Relaxed crystal structures

Na2VO2 (P-3m1), relaxed in r2SCAN:
{"group": "P-3m1", "cell": {"a": 3.046, "c": 8.587}, "sites": [["V", "1a", 0, 0, 0], ["O", "2d", "1/3", "2/3", 0.1277], ["Na", "2d", "1/3", "2/3", 0.6976]]}

Na3AuV2O4 (P-3m1), relaxed in PBE:
{"group": "P-3m1", "cell": {"a": 2.98, "c": 15.986}, "sites": [["Na", "1a", 0, 0, 0], ["O", "2d", "1/3", "2/3", 0.1011], ["V", "2d", "2/3", "1/3", 0.1707], ["O", "2c", 0, 0, 0.2414], ["Na", "2d", "1/3", "2/3", 0.3403], ["Au", "1b", 0, 0, 0.5]]}

NaVO2 (R-3m), relaxed in PBE:
{"group": "R-3m", "cell": {"a": 2.968, "c": 16.428}, "sites": [["Na", "3a", 0, 0, 0], ["V", "3b", 0, 0, 0.5], ["O", "6c", 0, 0, 0.2348]]}

Na5V4O8 (P-3m1), relaxed in r2SCAN:
{"group": "P-3m1", "cell": {"a": 2.998, "c": 24.642}, "sites": [["Na", "1a", 0, 0, 0], ["O", "2d", "1/3", "2/3", 0.0643], ["V", "2d", "2/3", "1/3", 0.1084], ["O", "2c", 0, 0, 0.1525], ["Na", "2d", "1/3", "2/3", 0.2168], ["O", "2d", "2/3", "1/3", 0.2811], ["V", "2c", 0, 0, 0.325], ["O", "2d", "1/3", "2/3", 0.3703], ["Na", "2d", "2/3", "1/3", 0.432]]}

Na3V4O8 (Pmm2), relaxed in r2SCAN:
{"group": "Pmm2", "cell": {"a": 3.03, "b": 10.918, "c": 4.961}, "sites": [["Na", "1a", 0, 0, 0.6667], ["Na", "1c", 0.5, 0, 0.1705], ["Na", "1b", 0, 0.5, 0.3194], ["V", "2g", 0, 0.2515, -0.011], ["V", "2h", 0.5, 0.2483, 0.5059], ["O", "2g", 0, 0.1491, 0.3287], ["O", "2h", 0.5, 0.146, 0.8299], ["O", "2g", 0, 0.3417, 0.6568], ["O", "2h", 0.5, 0.3395, 0.1668]]}
